Relaxed crystal structures

Mg2CrTa2O8 (P-1), relaxed in r2SCAN+U:
{"group": "P-1", "cell": {"a": 5.139, "b": 6.006, "c": 9.937, "alpha": 104.87, "beta": 90.91, "gamma": 91.08}, "sites": [["Mg", "2i", 0.2444, 0.3703, 0.4575], ["Mg", "2i", 0.2527, 0.9142, 0.5452], ["Cr", "2i", 0.2512, 0.1453, 0.9976], ["Ta", "2i", 0.2401, 0.7943, 0.2372], ["Ta", "2i", 0.2644, 0.5321, 0.7645], ["O", "2i", 0.0476, 0.2013, 0.6226], ["O", "2i", 0.0648, 0.4916, 0.1487], ["O", "2i", 0.0858, 0.9503, 0.1194], ["O", "2i", 0.1234, 0.6553, 0.6166], ["O", "2i", 0.379, 0.0535, 0.3841], ["O", "2i", 0.429, 0.782, 0.8795], ["O", "2i", 0.4262, 0.2915, 0.8518], ["O", "2i", 0.4494, 0.5915, 0.3738]]}

CrB4O6N (P63mc), relaxed in r2SCAN+U:
{"group": "P6_3mc", "cell": {"a": 5.106, "c": 8.358}, "sites": [["Cr", "2b", "1/3", "2/3", 0], ["B", "2a", 0, 0, 0.0716], ["B", "6c", 0.1687, 0.8313, 0.312], ["N", "2a", 0, 0, 0.3841], ["O", "6c", 0.4883, 0.5117, 0.3622], ["O", "6c", 0.1541, 0.8459, 0.1364]]}

CrB4O6N (F-43m), relaxed in r2SCAN+U:
{"group": "F-43m", "cell": {"a": 7.229}, "sites": [["Cr", "4d", 0.75, 0.75, 0.75], ["B", "16e", 0.1286, 0.1286, 0.1286], ["N", "4a", 0, 0, 0], ["O", "24g", 0.0179, 0.25, 0.25]]}

BeCrB3O7 (R3m), relaxed in r2SCAN+U:
{"group": "R3m", "cell": {"a": 5.138, "c": 12.89}, "sites": [["Cr", "3a", 0, 0, 0.748], ["Be", "3a", 0, 0, 0.1236], ["B", "9b", 0.176, 0.824, 0.9467], ["O", "3a", 0, 0, -0.0094], ["O", "9b", 0.8368, 0.1632, 0.1712], ["O", "9b", 0.488, 0.512, 0.9872]]}

AlCrO2(OH)2 (Pm), relaxed in r2SCAN+U:
{"group": "Pm", "cell": {"a": 4.798, "b": 2.89, "c": 4.286, "beta": 90.1}, "sites": [["Cr", "1a", 0, 0, 0.23], ["O", "1a", 0.361, 0, 0.4964], ["O", "1a", 0.6482, 0, -0.0053], ["H", "1a", 0.4829, 0, 0.3015], ["Al", "1b", 0.5015, 0.5, 0.7697], ["O", "1b", 0.845, 0.5, 0.5106], ["O", "1b", 0.1601, 0.5, 0.9793], ["H", "1b", 0.9795, 0.5, 0.6994]]}

CrB4O6N (F-43m), relaxed in r2SCANh:
{"group": "F-43m", "cell": {"a": 7.208}, "sites": [["Cr", "4d", 0.75, 0.75, 0.75], ["B", "16e", 0.1286, 0.1286, 0.1286], ["N", "4a", 0, 0, 0], ["O", "24g", 0.0178, 0.25, 0.25]]}

CrB4O6N (P63mc), relaxed in r2SCAN+U:
{"group": "P6_3mc", "cell": {"a": 5.108, "c": 16.707}, "sites": [["Cr", "2a", 0, 0, 0.0602], ["Cr", "2b", "1/3", "2/3", 0.3086], ["N", "2b", "1/3", "2/3", 0.4977], ["N", "2b", "1/3", "2/3", 0.7511], ["B", "2b", "1/3", "2/3", 0.594], ["B", "2b", "1/3", "2/3", 0.8448], ["B", "6c", 0.4956, 0.5044, 0.9654], ["B", "6c", 0.8352, 0.1648, 0.2148], ["O", "6c", 0.1785, 0.8215, 0.9931], ["O", "6c", 0.82, 0.18, 0.127], ["O", "6c", 0.1549, 0.8451, 0.2397], ["O", "6c", 0.5111, 0.4889, 0.3772]]}

CrB4O6N (P63/m), relaxed in r2SCAN+U:
{"group": "P6_3/m", "cell": {"a": 6.632, "c": 5.48}, "sites": [["Cr", "2b", 0, 0, 0], ["N", "2c", "1/3", "2/3", 0.25], ["B", "2d", "2/3", "1/3", 0.25], ["B", "6h", 0.3633, 0.4598, 0.25], ["O", "6h", 0.5848, 0.4874, 0.25], ["O", "6h", 0.1765, 0.2421, 0.25]]}
